Relaxed structures: amorphous Nb0.7Ti0.3O2.35 on GaN

The learned potential PET-MAD made the insulator by melting and quenching. DFT then relaxed each cell, the stacks only partly.

A periodic stack with two interfaces, and hydrogen caps where the channel is cut (Ga120H18N120Nb22O82Ti9), relaxed in r2SCAN:
371
Lattice="9.5674 5.5237 0 -9.5674 5.5237 0 0 0 48.9817" pbc="T T T"
Ga 0 0.035 0.017
Ga 1.566 2.775 0.007
Ga 6.351 5.533 0.044
Ga 4.747 8.295 0.014
Ga 4.776 2.771 0.061
Ga 3.174 5.5 0.136
N -1.599 4.632 0.547
N 3.167 1.842 0.61
N -3.2 1.873 0.625
N -4.808 4.596 0.633
N -0.017 7.372 0.617
N 3.147 7.379 0.625
N -1.61 10.111 0.564
N -0.004 1.858 0.688
N -7.991 4.629 0.685
N 1.578 4.598 0.694
N 4.785 4.599 0.707
N -3.206 7.342 0.667
Ga -1.594 4.611 2.546
Ga 0.001 1.844 2.605
Ga 3.182 1.84 2.578
Ga -3.188 1.851 2.585
Ga -7.974 4.608 2.602
Ga -4.786 4.605 2.587
Ga 1.586 4.599 2.615
Ga 4.787 4.599 2.63
Ga -3.187 7.36 2.594
Ga -0.003 7.365 2.57
Ga 3.179 7.374 2.591
Ga -1.593 10.119 2.563
N 0 0 3.237
N -4.784 2.762 3.237
N -1.595 2.762 3.237
N 1.595 2.762 3.237
N 4.784 2.762 3.237
N -6.378 5.524 3.237
N -3.189 5.524 3.237
N 0 5.524 3.237
N 3.189 5.524 3.237
N 6.378 5.524 3.237
N -1.595 8.286 3.237
N 1.595 8.286 3.237
Ga 0 0 5.194
Ga -4.784 2.762 5.194
Ga -1.595 2.762 5.194
Ga 1.595 2.762 5.194
Ga 4.784 2.762 5.194
Ga -6.378 5.524 5.194
Ga -3.189 5.524 5.194
Ga 0 5.524 5.194
Ga 3.189 5.524 5.194
Ga 6.378 5.524 5.194
Ga -1.595 8.286 5.194
Ga 1.595 8.286 5.194
N -3.189 1.841 5.835
N 0 1.841 5.835
N 3.189 1.841 5.835
N -7.973 4.603 5.835
N -4.784 4.603 5.835
N -1.595 4.603 5.835
N 1.595 4.603 5.835
N 4.784 4.603 5.835
N 7.973 4.603 5.835
N -3.189 7.365 5.835
N 0 7.365 5.835
N 3.189 7.365 5.835
Ga -3.189 1.841 7.792
Ga 0 1.841 7.792
Ga 3.189 1.841 7.792
Ga -7.973 4.603 7.792
Ga -4.784 4.603 7.792
Ga -1.595 4.603 7.792
Ga 1.595 4.603 7.792
Ga 4.784 4.603 7.792
Ga 7.973 4.603 7.792
Ga -3.189 7.365 7.792
Ga 0 7.365 7.792
Ga 3.189 7.365 7.792
N 0 0 8.432
N -4.784 2.762 8.432
N -1.595 2.762 8.432
N 1.595 2.762 8.432
N 4.784 2.762 8.432
N -6.378 5.524 8.432
N -3.189 5.524 8.432
N 0 5.524 8.432
N 3.189 5.524 8.432
N 6.378 5.524 8.432
N -1.595 8.286 8.432
N 1.595 8.286 8.432
Ga 0 0 10.389
Ga -4.784 2.762 10.389
Ga -1.595 2.762 10.389
Ga 1.595 2.762 10.389
Ga 4.784 2.762 10.389
Ga -6.378 5.524 10.389
Ga -3.189 5.524 10.389
Ga 0 5.524 10.389
Ga 3.189 5.524 10.389
Ga 6.378 5.524 10.389
Ga -1.595 8.286 10.389
Ga 1.595 8.286 10.389
N -3.189 1.841 11.029
N 0 1.841 11.029
N 3.189 1.841 11.029
N -7.973 4.603 11.029
N -4.784 4.603 11.029
N -1.595 4.603 11.029
N 1.595 4.603 11.029
N 4.784 4.603 11.029
N 7.973 4.603 11.029
N -3.189 7.365 11.029
N 0 7.365 11.029
N 3.189 7.365 11.029
H -3.189 1.841 12.049
H 0 1.841 12.049
H 3.189 1.841 12.049
H -7.973 4.603 12.049
H -1.595 4.603 12.049
H 4.784 4.603 12.049
H -3.189 7.365 12.049
H 0 7.365 12.049
H 3.189 7.365 12.049
H -3.189 1.841 16.009
H 0 1.841 16.009
H 3.189 1.841 16.009
H -7.973 4.603 16.009
H -1.595 4.603 16.009
H 4.784 4.603 16.009
H -3.189 7.365 16.009
H 0 7.365 16.009
H 3.189 7.365 16.009
N -3.189 1.841 17.029
N 0 1.841 17.029
N 3.189 1.841 17.029
N -7.973 4.603 17.029
N -4.784 4.603 17.029
N -1.595 4.603 17.029
N 1.595 4.603 17.029
N 4.784 4.603 17.029
N 7.973 4.603 17.029
N -3.189 7.365 17.029
N 0 7.365 17.029
N 3.189 7.365 17.029
Ga 0 0 17.669
Ga -4.784 2.762 17.669
Ga -1.595 2.762 17.669
Ga 1.595 2.762 17.669
Ga 4.784 2.762 17.669
Ga -6.378 5.524 17.669
Ga -3.189 5.524 17.669
Ga 0 5.524 17.669
Ga 3.189 5.524 17.669
Ga 6.378 5.524 17.669
Ga -1.595 8.286 17.669
Ga 1.595 8.286 17.669
N 0 0 19.626
N -4.784 2.762 19.626
N -1.595 2.762 19.626
N 1.595 2.762 19.626
N 4.784 2.762 19.626
N -6.378 5.524 19.626
N -3.189 5.524 19.626
N 0 5.524 19.626
N 3.189 5.524 19.626
N 6.378 5.524 19.626
N -1.595 8.286 19.626
N 1.595 8.286 19.626
Ga -3.189 1.841 20.266
Ga 0 1.841 20.266
Ga 3.189 1.841 20.266
Ga -7.973 4.603 20.266
Ga -4.784 4.603 20.266
Ga -1.595 4.603 20.266
Ga 1.595 4.603 20.266
Ga 4.784 4.603 20.266
Ga 7.973 4.603 20.266
Ga -3.189 7.365 20.266
Ga 0 7.365 20.266
Ga 3.189 7.365 20.266
N -3.189 1.841 22.223
N 0 1.841 22.223
N 3.189 1.841 22.223
N -7.973 4.603 22.223
N -4.784 4.603 22.223
N -1.595 4.603 22.223
N 1.595 4.603 22.223
N 4.784 4.603 22.223
N 7.973 4.603 22.223
N -3.189 7.365 22.223
N 0 7.365 22.223
N 3.189 7.365 22.223
Ga 0 0 22.863
Ga -4.784 2.762 22.863
Ga -1.595 2.762 22.863
Ga 1.595 2.762 22.863
Ga 4.784 2.762 22.863
Ga -6.378 5.524 22.863
Ga -3.189 5.524 22.863
Ga 0 5.524 22.863
Ga 3.189 5.524 22.863
Ga 6.378 5.524 22.863
Ga -1.595 8.286 22.863
Ga 1.595 8.286 22.863
N 0 0 24.82
N -4.784 2.762 24.82
N -1.595 2.762 24.82
N 1.595 2.762 24.82
N 4.784 2.762 24.82
N -6.378 5.524 24.82
N -3.189 5.524 24.82
N 0 5.524 24.82
N 3.189 5.524 24.82
N 6.378 5.524 24.82
N -1.595 8.286 24.82
N 1.595 8.286 24.82
Ga 4.774 4.605 25.446
Ga -6.378 7.361 25.442
Ga 0.007 1.823 25.458
Ga -3.196 1.857 25.465
Ga -4.782 4.608 25.467
Ga -1.593 4.61 25.456
Ga 1.602 4.604 25.45
Ga -3.185 7.367 25.484
Ga 0.004 7.367 25.486
Ga 3.188 7.368 25.492
Ga -1.586 10.125 25.468
Ga 1.604 10.118 25.491
N 0.03 1.771 27.405
N -3.189 1.893 27.43
N -4.765 4.632 27.394
N -1.572 4.612 27.405
N 1.621 4.591 27.389
N 4.776 4.615 27.381
N -6.376 7.359 27.372
N 0.007 7.351 27.447
N -1.58 10.126 27.419
N -3.181 7.379 27.462
N 3.201 7.359 27.455
N 1.645 10.084 27.457
Ga 6.391 5.549 27.944
Ga 1.602 2.748 27.986
Ga -1.551 2.756 27.973
Ga 4.764 2.771 27.994
Ga 0.026 5.497 28.024
Ga -4.799 2.807 28.113
Ga -6.351 5.534 28.051
Ga -3.167 5.522 28.07
Ga 3.195 5.52 28.075
Ga 1.614 8.25 28.149
Ga -1.585 8.292 28.107
Ga 0.035 10.981 28.117
O -1.064 2.861 29.737
O 6.136 5.616 29.745
O 1.662 2.704 29.85
O 4.448 2.987 29.826
O -5.026 3.184 29.889
O 0.398 5.236 29.862
O -3.145 5.412 29.902
O -6.199 5.859 29.9
O -1.428 8.358 29.945
O 0.216 10.481 29.89
O 3.154 5.582 29.975
O 1.412 7.938 30.011
Nb 4.97 4.781 30.887
Ti 1.516 6.12 30.912
Ti -0.067 8.999 30.86
Nb 3.15 1.939 31.023
Nb -4.495 4.662 30.96
Nb 0.031 3.191 31.135
O -1.029 4.506 31.93
O -1.004 1.766 32.027
O 6.307 4.057 32.032
O 0.185 7.092 32.028
O 3.836 3.376 32.13
O 1.602 2.132 32.215
O -5.215 6.292 32.161
O 1.513 4.762 32.305
O 4.616 5.87 32.328
O -3.857 3.953 32.393
O -0.257 10.02 32.598
O -2.55 6.594 33.15
Nb -0.878 5.954 33.179
Nb 8.568 6.021 33.336
Ti 5.516 4.684 33.592
Nb 2.506 3.566 33.739
Nb -4.426 6.84 34.038
O 6.896 5.728 34.141
O -6.206 7.448 34.328
O 3.752 4.68 34.449
O -1.112 4.4 34.495
O -3.793 8.505 34.465
O -0.317 1.494 34.758
O 0.028 6.763 34.783
O 1.269 3.547 35.125
O -4.112 5.707 35.459
Nb -0.507 3.194 35.765
O -2.414 3.486 36.547
Nb -0.251 6.506 36.609
O -2.085 6.649 36.859
O 0.066 4.748 37.017
Nb -3.177 5.026 37.156
O -0.259 1.926 37.353
O 0.622 7.707 37.713
O -4.831 4.749 37.984
O 0.827 10.408 38.263
Nb 0.1 1.021 38.889
O -2.305 5.016 38.934
O 2.932 8.346 39.296
Nb 1.148 8.804 39.327
Ti -5.21 3.972 39.623
O 1.764 1.543 39.787
O 8.373 5.525 39.832
O -0.827 2.543 39.963
O -3.733 3.146 40.097
Nb -1.918 3.895 40.439
O 0.207 7.625 40.47
O -5.744 5.227 40.806
O 1.364 9.983 40.832
O -0.568 5.061 41.173
Nb -7.376 6.175 41.371
Ti 8.441 5.592 41.683
Ti 0.3 6.445 41.857
O 0.477 0.848 42.202
O 7.066 6.536 42.22
O -2.537 3.734 42.328
O 2.066 6.071 42.263
O -1.509 9.481 42.401
O -6.321 7.237 42.605
O 4.566 7.522 42.616
O 4.494 4.325 42.83
Nb 3.706 6.032 43.219
O -0.618 7.041 43.315
Nb -3.079 2.397 43.498
Nb 4.328 2.676 43.851
Ti -1.401 8.561 43.906
O -3.201 8.297 44.539
O -1.56 2.039 44.553
O 5.407 6.324 44.61
O -3.974 3.604 44.77
O -6.703 4.233 44.891
O -4.796 6.415 44.904
O -0.185 9.438 44.905
O 3.283 3.366 45.04
O 0.528 3.829 44.987
O 2.908 6.088 44.966
O 1.126 0.916 45.063
Nb -5.115 4.76 45.748
Nb -0.049 2.212 45.807
Nb 1.229 10.174 45.96
Ti 1.685 4.645 46.173
Nb 4.593 6.471 46.29
Ti -3.396 7.369 46.328
O 1.495 3.011 47.145
O -6.454 5.301 47.136
O -3.632 5.574 47.082
O 0.562 5.585 47.149
O -1.868 7.832 47.123
O 4.537 8.219 47.082
O 0.178 0.291 47.187
O -1.289 2.663 47.163
O 5.986 5.75 47.221
O -4.593 8.261 47.215
O 1.308 8.765 47.192
O 3.301 5.371 47.268
Ga -3.235 5.52 48.94
Ga 0.035 5.545 48.923
Ga -1.62 8.24 48.919
Ga -1.574 2.758 48.951
Ga -6.412 5.517 48.97
Ga 1.546 8.333 48.963

A periodic stack with two interfaces, and hydrogen caps where the channel is cut (Ga120H18N120Nb22O82Ti9), relaxed in r2SCAN:
371
Lattice="9.5674 5.5237 0 -9.5674 5.5237 0 0 0 49.1497" pbc="T T T"
Ga -0.032 0.03 0.008
Ga -6.386 5.549 0.02
Ga -4.733 2.786 0.068
Ga 1.602 2.779 0.083
Ga 4.777 2.759 0.057
Ga 3.21 5.506 0.071
Ga 1.609 8.276 0.086
N -3.139 1.813 0.635
N -1.576 4.607 0.607
N -0.006 7.343 0.606
N -3.16 7.381 0.583
N -1.613 10.1 0.587
N 1.572 10.136 0.6
N 3.183 1.848 0.698
N 0.014 1.852 0.681
N -4.792 4.643 0.655
N 1.618 4.606 0.703
N 4.809 4.603 0.658
N 3.233 7.376 0.658
Ga -0.001 1.844 2.611
Ga 3.188 1.844 2.62
Ga -7.978 4.61 2.586
Ga -4.784 4.614 2.598
Ga -1.59 4.603 2.573
Ga 1.595 4.604 2.623
Ga 4.792 4.605 2.602
Ga -3.178 7.369 2.56
Ga -0.012 7.359 2.571
Ga 3.198 7.366 2.609
Ga 6.392 7.355 2.587
Ga -1.604 10.117 2.556
N 0 0 3.237
N -4.784 2.762 3.237
N -1.595 2.762 3.237
N 1.595 2.762 3.237
N 4.784 2.762 3.237
N -6.378 5.524 3.237
N -3.189 5.524 3.237
N 0 5.524 3.237
N 3.189 5.524 3.237
N 6.378 5.524 3.237
N -1.595 8.286 3.237
N 1.595 8.286 3.237
Ga 0 0 5.194
Ga -4.784 2.762 5.194
Ga -1.595 2.762 5.194
Ga 1.595 2.762 5.194
Ga 4.784 2.762 5.194
Ga -6.378 5.524 5.194
Ga -3.189 5.524 5.194
Ga 0 5.524 5.194
Ga 3.189 5.524 5.194
Ga 6.378 5.524 5.194
Ga -1.595 8.286 5.194
Ga 1.595 8.286 5.194
N -3.189 1.841 5.835
N 0 1.841 5.835
N 3.189 1.841 5.835
N -7.973 4.603 5.835
N -4.784 4.603 5.835
N -1.595 4.603 5.835
N 1.595 4.603 5.835
N 4.784 4.603 5.835
N 7.973 4.603 5.835
N -3.189 7.365 5.835
N 0 7.365 5.835
N 3.189 7.365 5.835
Ga -3.189 1.841 7.792
Ga 0 1.841 7.792
Ga 3.189 1.841 7.792
Ga -7.973 4.603 7.792
Ga -4.784 4.603 7.792
Ga -1.595 4.603 7.792
Ga 1.595 4.603 7.792
Ga 4.784 4.603 7.792
Ga 7.973 4.603 7.792
Ga -3.189 7.365 7.792
Ga 0 7.365 7.792
Ga 3.189 7.365 7.792
N 0 0 8.432
N -4.784 2.762 8.432
N -1.595 2.762 8.432
N 1.595 2.762 8.432
N 4.784 2.762 8.432
N -6.378 5.524 8.432
N -3.189 5.524 8.432
N 0 5.524 8.432
N 3.189 5.524 8.432
N 6.378 5.524 8.432
N -1.595 8.286 8.432
N 1.595 8.286 8.432
Ga 0 0 10.389
Ga -4.784 2.762 10.389
Ga -1.595 2.762 10.389
Ga 1.595 2.762 10.389
Ga 4.784 2.762 10.389
Ga -6.378 5.524 10.389
Ga -3.189 5.524 10.389
Ga 0 5.524 10.389
Ga 3.189 5.524 10.389
Ga 6.378 5.524 10.389
Ga -1.595 8.286 10.389
Ga 1.595 8.286 10.389
N -3.189 1.841 11.029
N 0 1.841 11.029
N 3.189 1.841 11.029
N -7.973 4.603 11.029
N -4.784 4.603 11.029
N -1.595 4.603 11.029
N 1.595 4.603 11.029
N 4.784 4.603 11.029
N 7.973 4.603 11.029
N -3.189 7.365 11.029
N 0 7.365 11.029
N 3.189 7.365 11.029
H -3.189 1.841 12.049
H 0 1.841 12.049
H 3.189 1.841 12.049
H -7.973 4.603 12.049
H -1.595 4.603 12.049
H 4.784 4.603 12.049
H -3.189 7.365 12.049
H 0 7.365 12.049
H 3.189 7.365 12.049
H -3.189 1.841 16.009
H 0 1.841 16.009
H 3.189 1.841 16.009
H -7.973 4.603 16.009
H -1.595 4.603 16.009
H 4.784 4.603 16.009
H -3.189 7.365 16.009
H 0 7.365 16.009
H 3.189 7.365 16.009
N -3.189 1.841 17.029
N 0 1.841 17.029
N 3.189 1.841 17.029
N -7.973 4.603 17.029
N -4.784 4.603 17.029
N -1.595 4.603 17.029
N 1.595 4.603 17.029
N 4.784 4.603 17.029
N 7.973 4.603 17.029
N -3.189 7.365 17.029
N 0 7.365 17.029
N 3.189 7.365 17.029
Ga 0 0 17.669
Ga -4.784 2.762 17.669
Ga -1.595 2.762 17.669
Ga 1.595 2.762 17.669
Ga 4.784 2.762 17.669
Ga -6.378 5.524 17.669
Ga -3.189 5.524 17.669
Ga 0 5.524 17.669
Ga 3.189 5.524 17.669
Ga 6.378 5.524 17.669
Ga -1.595 8.286 17.669
Ga 1.595 8.286 17.669
N 0 0 19.626
N -4.784 2.762 19.626
N -1.595 2.762 19.626
N 1.595 2.762 19.626
N 4.784 2.762 19.626
N -6.378 5.524 19.626
N -3.189 5.524 19.626
N 0 5.524 19.626
N 3.189 5.524 19.626
N 6.378 5.524 19.626
N -1.595 8.286 19.626
N 1.595 8.286 19.626
Ga -3.189 1.841 20.266
Ga 0 1.841 20.266
Ga 3.189 1.841 20.266
Ga -7.973 4.603 20.266
Ga -4.784 4.603 20.266
Ga -1.595 4.603 20.266
Ga 1.595 4.603 20.266
Ga 4.784 4.603 20.266
Ga 7.973 4.603 20.266
Ga -3.189 7.365 20.266
Ga 0 7.365 20.266
Ga 3.189 7.365 20.266
N -3.189 1.841 22.223
N 0 1.841 22.223
N 3.189 1.841 22.223
N -7.973 4.603 22.223
N -4.784 4.603 22.223
N -1.595 4.603 22.223
N 1.595 4.603 22.223
N 4.784 4.603 22.223
N 7.973 4.603 22.223
N -3.189 7.365 22.223
N 0 7.365 22.223
N 3.189 7.365 22.223
Ga 0 0 22.863
Ga -4.784 2.762 22.863
Ga -1.595 2.762 22.863
Ga 1.595 2.762 22.863
Ga 4.784 2.762 22.863
Ga -6.378 5.524 22.863
Ga -3.189 5.524 22.863
Ga 0 5.524 22.863
Ga 3.189 5.524 22.863
Ga 6.378 5.524 22.863
Ga -1.595 8.286 22.863
Ga 1.595 8.286 22.863
N 0 0 24.82
N -4.784 2.762 24.82
N -1.595 2.762 24.82
N 1.595 2.762 24.82
N 4.784 2.762 24.82
N -6.378 5.524 24.82
N -3.189 5.524 24.82
N 0 5.524 24.82
N 3.189 5.524 24.82
N 6.378 5.524 24.82
N -1.595 8.286 24.82
N 1.595 8.286 24.82
Ga -0.015 1.847 25.443
Ga 1.599 4.611 25.435
Ga -6.377 7.364 25.438
Ga 1.597 10.124 25.443
Ga -4.769 4.609 25.491
Ga -1.602 4.586 25.482
Ga 4.782 4.607 25.462
Ga 7.959 4.613 25.48
Ga -3.184 7.357 25.489
Ga -0.002 7.366 25.474
Ga 3.192 7.366 25.487
Ga 6.37 7.365 25.515
N -0.039 1.849 27.368
N 3.171 1.84 27.375
N -1.606 4.532 27.419
N 1.597 4.62 27.359
N 4.753 4.601 27.386
N 7.928 4.648 27.441
N -0.021 7.356 27.444
N 1.599 10.109 27.371
N -4.744 4.644 27.454
N -3.172 7.358 27.454
N 3.178 7.368 27.458
N 6.32 7.366 27.498
Ga 1.561 2.777 27.91
Ga -0.001 0.006 27.971
Ga 4.77 2.754 27.999
Ga -6.373 5.534 27.991
Ga -0.025 5.479 27.992
Ga 1.568 8.284 28.046
Ga -1.615 2.702 28.15
Ga -4.818 2.809 28.129
Ga 3.177 5.515 28.053
Ga -1.601 8.323 28.069
Ga -3.122 5.52 28.176
Ga 6.301 5.521 28.155
O -9.193 5.722 29.746
O 1.492 2.784 29.761
O 4.726 2.845 29.816
O 0.09 5.213 29.799
O -5.191 3.193 29.922
O 3.044 5.37 29.924
O 5.827 5.364 29.941
O -2.597 5.502 29.936
O -6.476 5.593 29.86
O 1.637 8.478 29.921
O -1.383 8.662 29.858
O -1.695 2.238 29.969
Ti 1.542 1.077 30.667
Nb 2.909 9.364 30.865
Nb 4.798 4.225 31.05
Nb 1.703 4.442 30.965
Ti -1.271 5.456 31.172
Nb -1.558 8.872 31.672
Nb -1.589 2.034 31.82
O 3.047 3.466 31.81
O 8.104 5.433 31.927
O 0.388 1.772 31.997
O -7.646 5.284 32.029
O -1.568 3.885 32.113
O -1.599 7.007 32.078
O 6.138 3.589 32.181
O 0.707 5.269 32.178
O 4.145 5.663 32.477
O 3.328 8.52 32.548
O -3.426 2.055 32.589
O 0.003 9.121 32.672
Ti -9.37 5.433 33.032
Nb 4.489 7.234 33.253
O -1.158 1.456 33.892
O 0.444 10.762 34.8
O 4.363 7.171 35.147
Nb -0.847 0.91 35.673
O 6.785 6.849 36.307
O 0.072 2.075 36.519
Nb 5.052 6.657 36.895
O -1.343 10.239 36.915
O 5.288 4.791 37.188
O 3.124 6.674 37.586
Nb 6.918 4.385 38.081
O 0.072 6.837 38.537
O -2.523 8.053 38.509
O 5.481 7.353 38.624
Nb 1.921 6.663 38.992
O 7.198 5.636 39.418
Ti -1.327 7.245 39.576
O 4.955 3.77 40.165
O 2.074 5.32 40.172
O -3.761 3.523 40.376
Nb 6.148 7.075 40.42
O 2.165 7.845 40.392
O -1.897 5.744 40.473
O -0.836 8.68 40.617
O 4.537 6.318 41.009
O -1.567 2.413 41.054
Nb -2.685 4.427 41.567
Nb 4.95 4.375 41.77
O 6.653 5.444 41.844
Ti 2.349 6.567 41.825
Nb -1.363 9.671 42.129
O -0.392 0.312 42.387
O -3.092 8.614 42.416
O 1.15 2.743 42.486
O -3.471 2.507 42.64
O 3.081 4.9 42.592
O -3.768 5.588 42.557
O 0.705 6.286 42.585
Nb -0.551 2.154 42.668
O 4.11 2.678 42.823
O -1.191 4.183 42.855
O 3.308 7.675 42.966
O -0.641 8.79 43.486
Ti 2.588 3.421 43.612
Nb -3.874 7.218 43.698
Ti -0.402 5.671 43.937
Nb 4.897 7.666 43.989
O -1.978 6.646 44.107
O 5.228 5.727 44.275
O -0.615 1.951 44.749
O 1.133 4.641 44.784
O -4.496 3.892 44.863
O -5.211 6.618 44.924
O 1.816 2.222 45.003
O 7.966 4.744 45.121
O -3.299 8.371 45.097
O 3.64 3.82 45.212
O 0.223 7.063 45.219
Ti -1.466 8.3 45.344
O -3.051 2 45.402
O -1.286 4.442 45.41
O 3.369 6.771 45.425
Ti 4.506 5.235 45.92
Nb 0.243 3.333 45.96
Nb 7.795 6.218 46.11
Nb -3.19 3.866 46.251
Nb 1.679 6.534 46.348
Nb -6.288 7.377 46.31
O -1.412 8.269 47.14
O 6.183 5.53 47.17
O -1.407 2.82 47.254
O 0.493 5.263 47.311
O -3.135 5.429 47.29
O -6.534 5.875 47.349
O -0.486 0.311 47.392
O 1.518 2.747 47.367
O 4.474 2.797 47.397
O 3.199 5.463 47.389
O 1.677 7.987 47.407
O -4.293 3.006 47.469
Ga -1.567 8.277 48.99
Ga -1.555 2.756 49.141
Ga -3.185 5.538 49.121
Ga 0.044 5.489 49.125
Ga 6.36 5.507 49.086
